Relaxed structures from a DFT study of an adlayer of PF3 on Al/Rh-terminated RhAl(110)

They can include metastable forms and reference structures, such as a clean host or a free molecule. Learned potentials proposed many of the starting structures, and made any amorphous part.

A slab (Al32F24P8Rh32), relaxed in rev-vdW-DF2 with the first 32 atoms held:
96
Lattice="10.3569 0 0 -3.4523 9.7646 0 0 0 22.5" pbc="T T F"
Rh 0.863 1.221 6
Al 3.452 1.221 6
Rh 6.042 1.221 6
Al 8.631 1.221 6
Al 0 3.662 6
Rh 2.589 3.662 6
Al 5.178 3.662 6
Rh 7.768 3.662 6
Rh -0.863 6.103 6
Al 1.726 6.103 6
Rh 4.315 6.103 6
Al 6.905 6.103 6
Al -1.726 8.544 6
Rh 0.863 8.544 6
Al 3.452 8.544 6
Rh 6.042 8.544 6
Al 0 0 8.114
Rh 2.589 0 8.114
Al 5.178 0 8.114
Rh 7.768 0 8.114
Rh -0.863 2.441 8.114
Al 1.726 2.441 8.114
Rh 4.315 2.441 8.114
Al 6.905 2.441 8.114
Al -1.726 4.882 8.114
Rh 0.863 4.882 8.114
Al 3.452 4.882 8.114
Rh 6.042 4.882 8.114
Rh -2.589 7.324 8.114
Al 0 7.324 8.114
Rh 2.589 7.324 8.114
Al 5.179 7.324 8.114
Rh 0.838 1.246 10.204
Al 3.457 1.227 10.235
Rh 6.046 1.206 10.24
Al 5.171 3.644 10.22
Rh 7.791 3.644 10.201
Al 0.011 3.674 10.24
Rh 2.596 3.664 10.245
Rh -0.849 6.105 10.234
Al 1.728 6.096 10.221
Rh 4.31 6.109 10.166
Al 6.912 6.108 10.221
Al -1.734 8.54 10.215
Rh 0.864 8.549 10.168
Al 3.459 8.544 10.227
Rh 6.046 8.541 10.244
Al 8.626 1.206 10.257
Rh 5.986 4.889 12.157
Rh 2.557 7.324 12.19
Rh -0.893 9.746 12.173
Al 10.345 0.001 12.327
Al 1.771 2.434 12.294
Al 6.864 2.412 12.287
Rh 9.474 2.471 12.335
Al 3.451 4.894 12.331
Al 8.597 4.947 12.254
Al 0.017 7.311 12.304
Al 5.188 7.312 12.3
Al 1.712 9.754 12.311
Rh 4.354 2.421 12.576
Rh 0.913 4.858 12.566
Rh -2.533 7.341 12.552
Rh 4.349 9.712 12.568
F 8.253 4.631 14.157
F 1.733 2.108 14.296
F 7.171 2.593 14.352
P 8.77 3.024 14.351
F 5.174 6.996 14.359
F 1.254 9.473 14.372
P 0.915 0.729 14.747
F 5.744 4.737 14.746
F -1.184 9.65 14.747
P 0.877 4.868 14.788
P 4.407 5.597 14.793
P -2.545 7.298 14.809
F 2.66 7.67 14.828
P 4.304 9.692 14.843
P 4.319 2.417 14.897
P 1.087 7.954 14.977
F 3.386 3.581 15.535
F -0.36 5.535 15.525
F 6.91 8.447 15.516
F 6.524 0.529 15.631
F 8.812 0.877 15.602
F 0.846 3.619 15.768
F 1.909 5.628 15.767
F 7.264 6.178 15.777
F -1.35 7.614 15.819
F 3.698 1.329 15.86
F 5.475 2.711 15.935
F 8.732 3.252 15.932
F 4.523 8.576 15.947
F 0.946 1.061 16.294
F 4.464 5.901 16.343
F 1.132 8.386 16.496

A slab (Al32F24P8Rh32), relaxed in rev-vdW-DF2 with the first 32 atoms held:
96
Lattice="10.3569 0 0 -3.4523 9.7646 0 0 0 22.5" pbc="T T F"
Rh 0.863 1.221 6
Al 3.452 1.221 6
Rh 6.042 1.221 6
Al 8.631 1.221 6
Al 0 3.662 6
Rh 2.589 3.662 6
Al 5.178 3.662 6
Rh 7.768 3.662 6
Rh -0.863 6.103 6
Al 1.726 6.103 6
Rh 4.315 6.103 6
Al 6.905 6.103 6
Al -1.726 8.544 6
Rh 0.863 8.544 6
Al 3.452 8.544 6
Rh 6.042 8.544 6
Al 0 0 8.114
Rh 2.589 0 8.114
Al 5.178 0 8.114
Rh 7.768 0 8.114
Rh -0.863 2.441 8.114
Al 1.726 2.441 8.114
Rh 4.315 2.441 8.114
Al 6.905 2.441 8.114
Al -1.726 4.882 8.114
Rh 0.863 4.882 8.114
Al 3.452 4.882 8.114
Rh 6.042 4.882 8.114
Rh -2.589 7.324 8.114
Al 0 7.324 8.114
Rh 2.589 7.324 8.114
Al 5.179 7.324 8.114
Rh 0.865 1.227 10.163
Al 3.47 1.23 10.216
Rh 6.062 1.227 10.245
Al 8.633 1.21 10.215
Al 0.009 3.663 10.23
Rh 2.596 3.652 10.244
Al 5.176 3.655 10.236
Rh 7.765 3.67 10.174
Rh -0.865 6.092 10.237
Al 1.722 6.086 10.247
Rh 4.288 6.118 10.2
Al 6.899 6.108 10.23
Al -1.734 8.534 10.217
Rh 0.887 8.527 10.201
Rh 6.044 8.54 10.241
Al 3.466 8.552 10.248
Rh 2.551 0.034 12.155
Rh 9.451 2.426 12.173
Rh 6.018 4.882 12.2
Al 5.196 0.046 12.263
Al 1.718 2.442 12.312
Al 6.91 2.462 12.34
Al 3.478 4.836 12.315
Al -1.72 4.876 12.294
Al -0.071 7.322 12.256
Rh 2.569 7.343 12.326
Al 5.183 7.309 12.324
Al -3.43 9.754 12.305
Rh 4.362 2.416 12.612
Rh 0.934 4.866 12.551
Rh 7.739 7.309 12.569
Rh 4.411 9.734 12.586
F 0.116 7.792 14.152
F 1.286 2.157 14.287
F 8.612 4.619 14.336
P 1.801 7.845 14.348
F 1.694 9.505 14.3
F 4.561 6.847 14.517
F 2.671 0.33 14.646
F 6.166 5.187 14.74
P 7.872 0.032 14.8
P 7.864 3.227 14.842
P 0.899 4.895 14.821
P 1.119 0.616 14.886
P 4.315 2.341 14.883
F 9.247 2.444 14.884
P 7.735 7.317 14.851
P 4.591 5.331 15.061
F 6.949 1.152 15.538
F 6.418 7.87 15.531
F 3.08 3.01 15.63
F 2.192 5.425 15.631
F -0.058 5.904 15.578
F 9.061 0.31 15.825
F 5.383 3.182 15.778
F -1.674 8.261 15.764
F 3.833 8.669 15.754
F 0.622 3.765 15.892
F 7.9 6.179 15.937
F 1.579 7.859 15.931
F 4.414 1.172 15.955
F 1.225 1.056 16.399
F 7.881 3.598 16.379
F 4.741 5.716 16.592
